Relaxed structures: Mg3Zr on amorphous HfO2

The learned potential PET-MAD made the oxide and the electrode by melting and quenching. DFT then relaxed the atoms toward forces of 0.1 eV/Å.

A periodic stack of oxide and electrode (Hf42Mg39O84Zr13), relaxed in r2SCAN:
178
Lattice="10.5 0 0 0 10.5 0 0 0 26.1181" pbc="T T T"
O 0.235 9.722 0.16
Hf 3.862 5.396 0.275
Hf 5.48 10.436 0.252
Hf 2.254 10.496 0.528
O 8.773 2.534 0.564
O 6.654 8.854 0.913
O 1.2 1.804 0.956
Hf 6.769 6.644 1.177
O 0.106 7.305 1.284
O 0.343 4.282 1.558
O 8.812 0.012 1.669
O 3.073 4.008 1.669
O 4.07 10.035 1.734
O 5.397 5.37 1.783
O 3.181 6.718 1.837
O 6.247 0.956 2.085
O 1.805 9.332 2.119
Hf 10.324 9.093 2.321
O 8.44 6.231 2.398
Hf 1.575 2.958 2.634
Hf 8.403 1.914 2.68
Hf 10.378 5.831 2.764
Hf 6.976 9.497 2.84
O 6.453 7.533 3.051
Hf 3.409 8.482 3.063
Hf 3.896 5.104 3.278
O 2.65 1.344 3.403
Hf 4.687 1.265 3.433
O 10.161 2.56 3.507
O 4.941 3.233 3.51
O 8.656 8.673 3.601
O 0.595 7.439 3.774
O 1.862 4.599 3.909
O 0.137 10.322 3.909
O 7.619 3.167 3.962
O 5.184 9.736 4.021
O 7.859 0.515 4.094
O 4.081 6.957 4.22
O 9.391 5.296 4.521
Hf 7.931 6.809 4.478
O 2.433 9.111 4.753
Hf 1.625 0.547 5.201
O 6.557 5.494 5.235
O 4.181 4.719 5.343
O 5.282 1.446 5.399
Hf 9.358 3.326 5.422
Hf 6.021 3.512 5.351
Hf 9.157 10.041 5.383
Hf 1.008 7.852 5.736
O 2.323 2.35 5.811
O 6.631 7.921 5.829
O 9.308 7.904 5.862
O 10.129 1.423 5.993
Hf 4.935 6.69 6.028
Hf 5.71 9.92 6.11
Hf 2.227 4.35 6.175
O 2.301 6.423 6.292
O 7.73 3.067 6.535
O 0.531 9.701 6.483
O 0.203 4.267 6.613
O 7.637 10.134 6.745
O 4.395 8.508 6.823
Zr 3.82 1.748 7.311
Mg 8.086 8.179 7.579
Mg 0.379 0.857 7.895
Mg 7.022 2.174 8.245
Zr 3.301 9.697 8.192
Mg 4.716 4.303 8.33
Mg 10.169 5.445 8.287
Mg 2.626 6.499 8.427
Mg 2.086 3.561 9.332
Mg 5.645 6.955 9.365
Zr 0.585 8.452 9.398
Mg 6.067 9.763 10.13
Mg 9.024 10.386 10.216
Mg 9.779 3.026 10.297
Mg 7.041 4.529 10.335
Zr 4.46 1.983 10.428
Zr 1.659 0.636 10.6
Zr 8.587 7.193 10.556
Mg 3.159 8.319 11.034
Zr 0.813 5.913 11.216
Mg 3.997 5.024 11.268
Mg 7.17 1.842 11.585
Mg 0.236 8.702 12.35
Mg 1.725 3.223 12.396
Mg 5.719 7.319 12.428
Mg 9.851 1.113 12.912
Mg 7.742 9.552 12.883
Mg 4.819 10.236 12.894
Mg 9.363 4.064 13.05
Zr 6.42 4.54 13.352
Mg 4.323 2.456 13.502
Mg 8.496 6.864 13.733
Mg 2.012 0.565 14.005
Mg 2.821 8.159 14.052
Mg 3.421 5.274 14.177
Zr 7.16 1.775 14.558
Mg 0.597 5.956 14.873
Mg 10.18 9.387 15.155
Zr 5.89 6.692 15.689
Mg 9.979 1.956 15.829
Zr 8.075 4.495 15.837
Mg 4.565 0.553 15.984
Mg 7.265 9.59 16.05
Zr 5.245 3.763 16.179
Mg 2.323 2.783 16.591
Mg 8.916 7.172 16.881
Mg 1.941 8.058 17.066
Mg 7.3 2.094 17.597
Mg 10.396 4.59 17.812
Mg 3.376 5.385 17.883
Zr 6.616 5.447 18.402
Mg 4.952 8.009 18.397
O 6.102 1.48 19.136
Hf 4.616 2.822 19.213
O 8.615 10.25 19.435
O 0.313 4.829 19.791
O 3.171 4.4 19.896
O 5.878 8.857 19.914
O 5.215 6.386 19.996
O 7.793 6.359 20.069
O 3.09 1.77 20.219
Hf 1.495 3.179 20.19
Hf 6.857 0.046 20.266
Hf 10.305 10.274 20.409
O 0.091 1.753 20.593
O 1.787 9.706 20.678
O 5.594 3.815 20.847
Hf 9.477 5.73 20.947
O 10.117 8.174 21.108
Hf 6.537 7.465 21.257
Hf 4.178 5.346 21.412
O 7.626 1.408 21.647
O 8.835 3.92 21.608
Hf 3.353 0.25 21.655
O 5.306 0.318 21.789
O 2.42 6.228 21.909
Hf 1.57 8.027 21.863
Hf 7.001 3.251 22.131
O 7.376 9.26 22.068
O 1.133 3.416 22.202
O 9.905 0.052 22.339
O 8.142 6.831 22.606
O 5.148 6.864 22.64
O 3.286 8.863 22.609
Hf 9.956 2.177 22.706
O 0.013 6.019 22.674
O 3.62 4.219 23.033
Hf 9.178 8.633 23.082
O 2.857 1.294 23.167
Hf 6.75 0.423 23.413
Hf 1.617 4.976 23.495
O 5.703 2.3 23.561
O 0.743 8.466 23.587
O 7.188 4.526 23.678
O 8.17 2.107 23.851
O 9.957 3.868 24.075
Hf 8.911 5.686 24.241
Hf 4.207 7.929 24.246
Hf 3.802 2.602 24.326
O 8.321 9.947 24.395
O 5.42 9.591 24.484
O 0.084 1.548 24.691
O 2.766 6.423 24.79
O 9.295 7.57 24.872
O 2.193 3.68 25.115
Hf 7.008 3.333 25.303
O 0.416 5.633 25.257
Hf 0.844 7.649 25.53
O 2.712 8.887 25.501
O 6.833 1.155 25.61
O 5.056 3.817 25.637
O 5.221 6.856 25.736
Hf 9.151 0.605 25.77
O 3.824 1.113 25.828
Hf 0.31 3.361 25.868
O 7.788 5.203 25.995

A periodic stack of oxide and electrode (Hf42Mg39O84Zr13), relaxed in r2SCAN:
178
Lattice="10.5 0 0 0 10.5 0 0 0 26.0327" pbc="T T T"
O 0.588 0.831 0.181
O 6.391 8.898 0.182
Hf 7.245 0.217 0.277
Hf 5.041 3.265 0.314
O 9.073 7.995 0.268
O 4.245 1.147 0.443
O 6.887 2.134 0.78
Hf 2.377 7.282 0.844
O 3.604 8.976 0.845
O 0.853 5.711 0.964
O 8.828 0.002 1.468
O 6.608 6.886 1.77
O 9.547 3.237 1.854
O 3.895 3.03 2.013
O 6.093 4.253 2.02
Hf 5.226 8.449 1.984
Hf 0 1.296 2.056
O 2.158 0.557 2.164
O 3.803 6.883 2.23
O 1.217 8.163 2.216
Hf 9.689 8.449 2.183
O 6.07 10.372 2.197
Hf 4.148 1.098 2.53
Hf 7.493 3.003 2.635
O 9.286 6.427 2.594
Hf 0.031 4.823 2.696
Hf 4.203 4.942 2.654
O 2.127 4.699 3.181
O 10.454 10.19 3.258
O 8.107 8.577 3.379
O 3.903 9.762 3.576
O 8.679 1.538 3.688
Hf 7.33 6.537 3.679
O 6.081 1.871 3.798
O 0.669 2.387 3.785
Hf 1.809 9.416 3.821
O 8.167 4.506 3.874
O 5.784 8.01 3.949
Hf 7.452 10.429 3.893
O 5.513 5.419 4.324
O 3.509 2.047 4.42
O 0.232 7.943 4.559
O 0.229 4.981 4.825
Hf 2.086 3.377 4.936
O 2.8 7.987 5.027
Hf 10.186 1.205 5.261
Hf 4.637 8.82 5.414
O 6.181 10.289 5.394
Hf 1.456 6.561 5.5
O 8.352 6.759 5.451
O 8.856 10.12 5.521
O 1.259 10.409 5.46
Hf 5.027 1.519 5.679
O 2.932 5.096 5.79
Hf 8.813 4.563 5.863
Hf 9.405 8.28 6.183
O 9.222 2.685 6.282
Hf 5.035 5.191 6.274
O 3.887 0.056 6.402
O 1.284 2.332 6.45
O 6.979 4.658 6.605
O 5.001 7.234 6.589
O 4.634 3.163 6.722
O 0.492 7.252 7.026
Mg 2.093 0.491 7.184
Mg 10.489 2.937 7.995
Mg 5.958 7.715 8.253
Mg 7.941 10.448 8.469
Mg 7.524 4.892 8.556
Mg 10.365 6.162 8.592
Mg 4.815 2.876 8.743
Mg 0.136 9.721 9.517
Mg 5.488 10.488 10.04
Mg 2.141 4.831 10.131
Zr 8.161 7.737 10.123
Mg 3.106 8.031 10.151
Mg 5.434 5.495 10.307
Zr 7.238 2.433 10.694
Mg 2.575 0.77 10.791
Mg 10.34 2.12 11.334
Zr 8.911 4.961 11.339
Zr 0.471 7.196 11.46
Zr 8.2 10.421 11.664
Mg 4.423 3.202 11.91
Mg 5.754 8.15 11.851
Mg 3.525 6.164 12.81
Mg 0.435 10.006 12.862
Mg 1.295 4.257 12.966
Zr 8.61 7.808 13.134
Mg 5.583 0.675 13.223
Zr 6.506 5.383 13.23
Mg 3.254 9.037 13.332
Zr 7.905 2.741 13.493
Mg 2.683 1.546 13.829
Mg 9.346 5.18 14.543
Mg 1.008 7.182 14.459
Mg 0.024 2.003 14.767
Zr 4.319 3.921 14.892
Zr 6.131 7.99 14.851
Mg 8.282 10.413 14.895
Mg 1.33 9.748 15.875
Mg 4.224 10.396 15.875
Zr 1.668 4.541 16.035
Zr 3.709 6.92 15.975
Mg 6.369 2.007 16.124
Mg 6.888 5.103 16.385
Mg 8.914 7.705 16.367
Zr 2.149 2.088 16.968
Mg 9.232 3.034 17.138
Mg 6.679 9.57 17.367
Mg 1.025 7.151 17.631
Mg 4.423 3.929 17.995
Mg 10.101 0.058 18.155
Mg 3.277 8.935 18.453
Mg 5.601 6.628 18.807
O 9.088 1.815 18.855
Mg 1.255 4.246 18.981
O 6.802 10.082 19.274
O 1.432 2.244 19.443
O 5.209 2.473 19.508
Hf 7.182 1.617 19.627
Hf 8.376 5.084 19.555
Hf 3.331 1.619 19.659
O 4.681 5.115 19.939
O 4.495 7.788 20.049
O 3.69 10.219 19.98
O 7.149 6.563 20.143
O 0.12 10.453 20.176
O 7.251 3.667 20.395
O 10.066 4.148 20.389
O 1.897 5.271 20.523
Hf 10.293 1.969 20.621
Hf 5.463 9.546 20.615
O 9.646 7.022 20.773
Hf 3.479 6.369 21.095
Hf 5.3 3.679 21.249
O 8.492 1.314 21.326
Hf 0.058 8.841 21.269
O 6.015 0.848 21.422
O 3.55 2.456 21.543
Hf 0.324 5.641 21.741
O 1.671 7.52 21.697
Hf 7.715 7.089 22.031
O 6.154 8.594 22.252
O 8.857 8.858 22.332
O 3.868 4.744 22.415
O 0.657 2.179 22.457
O 8.842 5.356 22.522
O 6.298 5.639 22.807
Hf 7.318 1.219 22.977
O 6.289 2.956 22.988
O 3.941 7.266 22.974
O 0.665 9.524 23.128
Hf 2.531 3.045 23.182
O 1.297 4.712 23.252
Hf 2.14 8.074 23.712
O 8.655 2.562 23.848
Hf 7.656 4.331 23.793
O 0.135 6.978 23.782
Hf 4.487 5.541 24.245
O 7.697 7.709 24.16
Hf 5.449 8.789 24.176
O 2.174 1.391 24.334
O 3.559 9.499 24.271
O 6.284 0.172 24.373
Hf 0.001 1.619 24.385
Hf 9.562 8.696 24.368
O 8.871 0.143 24.657
O 3.813 3.603 24.724
O 2.524 6.404 24.979
Hf 0.355 5.287 25.086
O 0.375 3.344 25.204
O 5.342 7.066 25.229
O 6.249 4.714 25.282
O 8.784 5.336 25.303
O 1.344 8.731 25.549
Hf 2.563 0.093 25.901
Hf 7.32 6.731 25.93

A periodic stack of oxide and electrode (Hf42Mg39O84Zr13), relaxed in r2SCAN:
178
Lattice="10.5 0 0 0 10.5 0 0 0 25.6053" pbc="T T T"
Hf 4.648 3.699 0.229
Hf 3.257 10.291 0.25
Hf 1.118 4.672 0.3
O 6.07 0.702 0.379
O 1.554 0.917 0.386
O 10.382 6.385 0.691
Hf 6.573 9.187 0.658
O 5.073 5.8 0.894
O 2.353 6.305 1.264
O 7.8 5.209 1.37
O 7.789 7.732 1.428
Hf 10.248 1.149 1.503
O 8.073 2.128 1.488
O 10.287 3.668 1.562
O 2.692 3.834 1.619
O 10.241 9.557 1.578
Hf 1.034 7.977 1.669
O 2.494 9.415 1.901
O 4.207 0.579 2.076
O 5.103 2.953 2.05
O 5.258 8.349 2.243
O 7.4 10.045 2.374
Hf 6.305 1.236 2.511
Hf 6.413 6.488 2.476
Hf 8.543 3.854 2.684
O 1.222 1.674 2.837
Hf 3.132 2.173 2.866
Hf 2.977 5.502 3.134
O 10.324 7.511 3.224
O 9.531 0.703 3.362
Hf 8.957 9.116 3.374
Hf 3.9 9.33 3.428
O 2.493 7.609 3.49
O 4.788 5.868 3.679
O 7.055 5.037 3.75
O 7.204 2.499 3.887
O 7.518 7.584 3.984
O 5.622 0.194 4.237
O 3.516 3.581 4.243
O 2.913 0.587 4.444
O 9.332 4.452 4.516
Hf 0.584 0.915 4.693
O 1.731 5.461 4.679
Hf 5.582 4.07 4.882
O 0.286 9.409 4.927
Hf 1.022 7.418 5.014
Mg 6.407 8.824 5.239
O 8.133 9.778 5.247
O 4.392 8.698 5.32
O 1.095 2.799 5.364
Hf 8.014 6.048 5.5
Hf 7.365 1.164 5.604
O 9.392 1.591 5.728
O 5.498 2.242 5.783
O 9.75 7.092 5.949
Hf 4.221 0.721 6.106
Hf 9.879 3.516 6.223
Hf 2.485 4.031 6.218
O 6.97 4.431 6.225
O 4.233 5.173 6.23
O 6.412 7.155 6.392
O 2.256 7.566 6.615
Hf 4.348 7.155 6.767
Mg 9.469 9.207 6.758
O 3.159 2.288 6.91
O 0.833 4.664 7.258
Mg 1.774 1.297 8.015
Mg 7.599 4.126 8.045
Zr 10.058 6.271 8.018
Mg 6.266 10.184 8.268
Zr 1.973 8.819 8.401
Mg 7.152 7.226 8.456
Mg 8.777 1.394 8.785
Mg 0.172 3.576 9.316
Mg 4.958 5.197 9.395
Zr 9.53 8.828 9.896
Mg 4.566 8.02 10.035
Mg 6.113 2.508 10.143
Mg 2.102 6.045 10.059
Mg 3.799 0.418 10.287
Mg 0.627 0.997 10.69
Zr 8.425 5.11 10.683
Mg 3.159 3.323 11.085
Mg 6.894 10.289 11.206
Zr 1.884 8.796 11.471
Zr 10.465 6.797 12.091
Zr 8.458 2.231 12.171
Mg 5.784 4.777 12.221
Mg 7.352 7.537 12.174
Zr 0.394 3.946 12.323
Zr 3.155 6.276 12.906
Mg 9.813 9.851 12.925
Zr 5.278 1.895 13.073
Mg 4.401 9.38 13.071
Mg 2.15 0.907 13.32
Zr 8.354 4.853 13.771
Mg 7.013 10.008 14.297
Mg 2.801 3.475 14.409
Zr 1.837 8.478 14.583
Mg 5.6 7.232 14.678
Mg 10.417 2.454 14.877
Mg 0.677 5.536 14.873
Mg 8.997 7.612 14.915
Mg 5.415 4.22 15.095
Mg 7.479 2.11 15.319
Zr 4.452 1.071 15.68
Mg 9.629 10.265 15.96
Mg 3.25 6.079 16.181
Mg 6.949 6.24 17.139
Mg 0.702 7.465 17.122
Mg 4.012 8.758 17.118
Mg 1.828 0.318 17.193
Mg 9.272 4.349 17.176
Mg 3.179 3.442 17.697
Mg 6.408 0.102 17.81
Mg 6.271 3.216 17.806
O 4.723 4.271 18.933
O 0.912 7.143 19.064
O 3.926 8.228 19.087
O 1.389 0.075 19.236
O 9.765 4.691 19.197
O 6.802 6.665 19.152
O 1.943 3.27 19.395
Hf 1.195 5.188 19.609
Hf 4.641 6.372 19.616
O 6.4 9.863 19.723
O 6.946 2.805 19.776
Hf 7.877 4.941 19.947
Hf 0.781 8.777 20.122
O 9.33 9.083 20.09
Hf 7.562 8.266 20.339
Hf 1.317 1.684 20.398
Hf 4.433 9.662 20.447
Hf 4.97 3.168 20.591
O 4.027 1.286 20.696
O 3.047 5.809 20.739
O 9.898 1.718 20.768
O 5.983 4.971 21.116
O 5.342 7.78 21.13
O 8.547 6.496 21.162
Hf 8.029 1.988 21.366
O 2.448 9.301 21.367
O 0.816 4.876 21.628
O 8.347 3.875 21.82
O 0.552 7.671 21.867
O 1.918 1.71 22.297
O 6.052 2.48 22.296
O 3.754 3.558 22.262
O 7.406 8.818 22.254
O 4.907 10.046 22.509
Hf 2.602 5.194 22.692
Hf 9.95 6.077 22.663
Hf 3.956 1.396 22.865
O 8.078 0.958 23.126
Hf 6.689 4.533 23.062
Hf 5.602 8.124 23.139
Hf 1.738 8.668 23.22
O 3.352 7.238 23.282
O 0.154 10.084 23.372
O 5.645 6.12 23.627
Hf 8.736 9.441 23.641
O 8.415 5.314 23.944
O 2.708 10.479 23.87
O 1.089 5.886 23.974
O 9.623 7.651 24.027
Hf 0.963 1.425 24.122
O 1.158 3.364 24.443
O 7.148 8.075 24.599
O 6.418 3.417 24.814
O 3.336 4.91 24.75
O 3.944 2.005 24.856
Hf 7.666 1.65 25.084
O 9.71 1.712 25.135
O 4.734 8.745 25.174
O 2.103 8.408 25.3
Hf 3.683 6.846 25.355
O 8.238 10.166 25.402
Hf 8.563 6.588 25.549

A periodic stack of oxide and electrode (Hf42Mg39O84Zr13), relaxed in r2SCAN:
178
Lattice="10.5 0 0 0 10.5 0 0 0 26.6442" pbc="T T T"
O 5.04 0.311 0.108
Hf 5.921 4.297 0.121
Hf 3.522 1.831 0.347
Hf 3.795 6.983 0.387
Hf 7.661 7 0.553
O 1.611 1.135 0.69
O 7.501 10.184 0.929
O 9.424 2.814 1.052
O 9.559 5.971 1.082
O 5.747 7.683 1.102
O 2.002 6.26 1.188
O 3.484 8.797 1.358
O 0.873 9.247 1.412
Hf 7.639 1.754 1.627
O 5.766 2.792 1.604
O 7.136 5.231 1.627
O 4.528 5.42 1.574
Hf 9.391 9.317 1.835
Hf 5.443 9.665 1.757
O 3.171 3.179 1.895
O 3.794 0.709 2.306
Hf 9.318 4.455 2.385
O 8.054 7.906 2.44
Hf 2.513 5.018 2.735
Hf 2.253 9.97 2.71
O 9.076 0.52 2.784
O 6.306 0.843 3.061
O 0.634 3.904 3.079
O 8.09 2.997 3.161
Hf 4.579 2.414 3.305
Hf 5.915 5.546 3.294
O 5.18 9.128 3.684
O 10.129 8.682 3.757
O 1.156 0.776 3.935
O 8.437 5.476 3.949
O 3.971 5.989 3.949
O 1.412 6.108 4.193
O 5.896 3.824 4.296
O 2.602 8.81 4.267
O 2.984 3.603 4.404
Hf 8.312 7.485 4.459
O 6.338 7.007 4.6
Hf 9.675 0.111 4.728
Hf 1.114 2.675 4.736
O 4.537 1.347 5.005
O 7.929 9.519 5.037
Hf 6.035 10.471 5.01
O 9.639 2.129 5.14
Hf 4.351 7.83 5.147
Hf 7.763 3.137 5.192
Hf 1.089 7.782 5.251
Hf 2.794 5.396 5.845
O 7.084 1.486 6.069
O 9.494 7.175 6.102
O 0.238 9.628 6.163
O 0.875 4.07 6.252
O 5.006 9.327 6.368
O 8.292 4.354 6.639
O 4.403 6.336 6.573
Mg 3.991 2.166 6.678
O 1.342 6.554 6.886
Hf 10.03 5.349 7.122
Mg 1.476 0.265 7.295
Mg 9.701 8.72 7.749
Zr 1.8 3.301 8.126
Mg 7.085 0.989 8.207
Mg 4.068 9.468 8.277
Mg 4.667 5.57 8.353
Mg 7.77 4.1 8.638
Zr 1.75 6.561 8.985
Mg 10.037 1.512 9.296
Mg 6.55 8.224 9.452
Mg 5.081 2.789 9.661
Zr 1.21 9.264 10.123
Zr 0.079 4.302 10.169
Mg 9.213 6.938 10.231
Mg 2.33 1.697 10.735
Mg 8.506 9.913 10.78
Zr 3.888 7.818 10.98
Mg 7.726 2.385 11.141
Mg 3.127 4.599 11.113
Mg 6.204 5.398 11.064
Zr 5.068 0.118 11.412
Mg 1.167 6.679 11.994
Mg 10.374 1.392 12.449
Mg 6.632 8.042 12.514
Mg 8.705 4.981 12.714
Zr 2.014 9.577 12.677
Zr 5.457 2.995 13.038
Mg 9.644 8.554 13.3
Mg 7.31 0.363 13.641
Mg 1.196 4.244 13.626
Zr 4.256 6.236 13.607
Mg 2.854 1.699 13.659
Zr 4.227 9.418 14.523
Mg 9.019 2.62 14.973
Zr 1.785 7.536 15.012
Mg 6.626 4.958 15.223
Zr 0.708 10.392 15.313
Mg 3.665 4.034 15.521
Mg 6.897 8.155 15.48
Mg 6.029 1.954 16.056
Mg 3.172 1.22 16.43
Mg 9.701 8.019 16.602
Mg 4.271 6.777 16.795
Mg 0.99 5.26 16.947
Mg 8.641 0.423 17.236
Mg 5.28 9.724 17.602
Zr 2.012 8.94 17.717
Mg 0.603 2.172 17.791
Mg 3.239 3.904 18.538
O 9.455 1.279 18.993
Mg 6.361 4.035 19.126
Mg 3.121 0.919 19.213
O 0.843 8.561 19.598
O 8.234 3.994 20.013
Hf 0.292 10.475 19.956
O 6.259 2.325 20.384
Hf 8.305 2.094 20.516
O 3.63 3.737 20.715
O 6.076 5.374 20.681
O 2.029 5.626 20.653
O 4.069 7.818 20.708
O 6.576 9.443 20.75
Hf 4.164 5.896 20.921
Hf 0.494 6.964 20.86
O 3.805 0.673 21.034
O 8.915 7.325 20.955
O 9.14 10.3 21.172
Hf 1.471 3.755 21.41
Hf 8.013 5.468 21.45
O 10.275 2.464 21.541
Hf 4.773 9.433 21.54
O 10.167 5.165 21.671
Hf 4.806 2.387 21.765
O 1.097 0.208 21.858
Hf 7.868 8.76 22.034
O 7.916 1.604 22.492
O 1.151 7.622 22.502
O 2.856 2.604 22.823
O 7.211 6.835 22.787
Hf 9.881 0.878 22.899
O 4.016 6.096 23.027
O 8.104 4.326 23.145
O 3.298 9.191 23.094
Hf 2.585 0.616 23.192
O 5.935 8.871 23.206
O 4.767 0.794 23.25
O 5.551 3.405 23.336
O 1.469 4.467 23.314
O 8.94 9.635 23.653
Hf 10.012 4.655 23.849
Hf 2.562 7.433 23.855
Hf 7.252 2.617 24.146
O 0.845 0.689 24.379
O 9.502 2.475 24.419
Hf 5.943 6.869 24.362
Hf 3.287 4.167 24.542
O 9.973 6.467 24.503
O 6.9 0.623 24.843
Hf 5.069 10.039 24.818
O 4.285 8.017 25.196
O 3.089 0.22 25.261
O 2.346 5.892 25.291
O 4.737 5.52 25.53
O 1.482 8.177 25.483
O 6.87 8.326 25.514
Hf 8.235 9.801 25.536
O 2.149 2.951 25.692
O 7.138 5.758 25.677
O 4.57 3.058 25.786
O 0.071 4.42 25.836
Hf 1.258 10.046 26.118
Hf 0.172 2.422 26.168
O 7.296 2.939 26.166
Hf 0.423 6.424 26.26
O 9.822 0.31 26.388
O 9.265 8.229 26.63

A periodic stack of oxide and electrode (Hf42Mg39O84Zr13), relaxed in r2SCAN:
178
Lattice="10.5 0 0 0 10.5 0 0 0 26.0982" pbc="T T T"
Hf 7.71 6.886 0.086
Hf 6.317 4.003 0.234
Hf 1.402 1.268 0.319
Hf 2.639 4.623 0.258
Hf 0.174 8.627 0.524
O 10.011 2.191 0.815
Hf 8.121 1.232 0.86
O 8.106 5 1.037
O 1.805 9.886 1.04
O 6.218 2.103 1.077
O 0.561 4.677 1.33
O 9.335 7.464 1.426
O 9.52 10.123 1.37
O 4.346 9.18 1.807
O 7.009 10.197 1.768
O 1.302 7.552 1.977
O 1.7 2.19 2.103
O 3.01 5.244 2.077
O 7.029 7.224 2.095
O 5.9 4.508 2.203
Hf 8.355 8.821 2.591
O 8.23 2.542 2.662
Hf 10.274 3.13 2.723
O 4.317 1.234 2.799
Hf 2.625 8.897 2.841
Hf 7.544 5.465 3.015
Hf 5.849 2.692 3.059
Hf 1.519 5.812 3.175
Hf 5.555 10.132 3.282
O 9.545 4.918 3.581
O 1.801 10.483 3.737
Hf 2.674 1.985 3.857
O 1.487 3.777 4.04
O 2.663 7.215 4.127
O 9.68 9.004 4.143
O 7.011 9.08 4.12
O 10.045 1.719 4.198
O 6.561 1.186 4.268
O 4.142 9.249 4.377
O 4.346 3.079 4.453
O 7 3.905 4.519
O 7.972 6.716 4.676
Hf 0.19 10.473 5.027
Hf 8.156 2.113 5.141
O 5.171 5.863 5.245
O 0.829 5.779 5.559
Hf 4.355 7.585 5.565
O 1.777 1.712 5.733
Hf 9.265 5.583 5.736
Hf 7.93 8.554 5.844
O 8.778 0.184 6.049
Hf 5.312 4.066 5.985
O 9.552 3.559 6.116
Hf 1.308 3.719 6.288
O 5.974 8.428 6.436
O 1.228 9.473 6.418
O 3.249 4.087 6.616
O 9.551 7.487 6.599
O 7.02 2.618 6.749
Hf 1.127 7.485 6.887
O 3.138 7.384 7.096
Mg 2.453 0.502 7.242
Mg 5.814 1.685 8.012
Mg 8.536 3.536 8.009
Mg 8.959 0.015 8.253
Mg 6.282 8.857 8.382
Zr 3.485 3.607 8.684
Mg 6.366 5.623 8.669
Zr 9.116 7.27 8.802
Mg 3.49 7.741 9.057
Mg 0.768 5.093 9.169
Mg 0.784 2.034 9.361
Mg 1.058 9.336 9.641
Zr 3.72 0.718 9.955
Mg 6.694 0.41 10.514
Mg 5.818 3.359 10.849
Mg 8.694 5 11.013
Mg 6.664 7.463 11.019
Mg 3.992 5.799 11.205
Mg 9.19 9.382 11.382
Mg 0.655 6.958 11.459
Mg 2.461 3.334 11.62
Zr 3.69 8.905 12.002
Mg 1.488 0.644 12.202
Mg 8.663 1.825 12.506
Zr 4.565 1.342 12.816
Zr 6.57 9.65 13.205
Mg 0.093 4.438 13.469
Mg 7.371 4.273 13.646
Mg 2.516 6.501 13.848
Zr 8.478 7.224 13.841
Zr 5.575 7.001 13.877
Mg 0.822 8.846 13.874
Mg 4.397 4.122 14.178
Zr 3.789 9.281 14.822
Mg 2.334 2.003 14.93
Mg 9.051 10.394 14.988
Mg 6.496 1.624 15.219
Zr 10.378 6.516 15.761
Mg 9.879 3.03 15.969
Zr 6.672 8.737 16.134
Zr 2.091 4.902 16.361
Zr 7.529 5.675 16.557
Mg 4.559 6.666 16.634
Mg 1.098 10.436 16.635
Mg 4.819 3.535 17.098
Mg 4.336 0.276 17.306
Mg 1.975 7.867 17.654
Mg 9.194 8.561 17.705
Mg 7.458 0.82 17.952
Mg 1.99 2.519 18.091
Mg 10.151 4.927 18.56
O 7.713 5.348 18.593
Mg 3.483 5.659 19.206
Hf 6.887 7.147 19.394
O 2.496 1.747 19.845
O 4.873 7.079 19.751
O 2.041 8.28 19.751
O 7.5 1.172 19.948
Hf 7.315 3.678 19.868
O 9.299 3.662 19.91
O 8.72 8.052 19.883
Hf 1.903 10.325 20.044
O 0.255 5.729 20.342
Hf 0.192 7.685 20.33
O 10.408 9.948 20.257
O 5.313 2.776 20.379
O 6.445 9.142 20.568
O 3.961 10.035 20.601
O 6.629 5.428 20.772
Hf 5.629 0.794 20.89
O 3.132 4.947 20.996
Hf 8.461 10.044 21.001
Hf 3.318 2.963 21.22
Hf 4.586 8.29 21.294
Hf 10.058 4.35 21.713
O 1.153 2.959 21.773
O 7.824 3.467 21.983
O 1.75 0.083 22.191
O 9.377 1.014 22.31
O 8.784 5.855 22.326
O 0.405 8.109 22.285
O 4.33 1.521 22.369
O 6.939 0.561 22.475
O 3.016 7.651 22.542
Hf 6.83 5.222 22.731
O 8.438 8.865 22.66
Hf 2.713 5.542 22.908
O 4.934 5.931 22.928
Hf 0.569 1.534 23.054
O 0.762 5.497 23.058
O 5.486 8.646 23.065
O 3.248 3.594 23.268
Hf 1.813 9.009 23.546
Hf 7.929 2.129 23.597
Hf 9.512 7.261 23.607
O 9.788 3.114 23.766
O 6.182 3.424 24.004
O 7.171 6.833 24.019
Hf 7.117 9.501 24.091
Hf 4.452 2.26 24.279
Hf 4.895 7.19 24.522
O 0.83 0.25 24.67
O 5.59 0.565 24.747
O 0.719 7.925 24.817
O 3.438 8.816 24.887
O 8.168 0.591 24.975
O 3.106 6 24.966
O 9.333 5.851 25.127
O 8.719 8.462 25.227
O 1.383 3.222 25.439
O 3.272 1.161 25.611
O 8.05 3.048 25.577
Hf 9.885 4.048 25.732
O 6.019 8.591 25.661
O 5.837 5.915 25.867
O 4.283 3.587 25.957
Hf 4.447 10.015 26.05
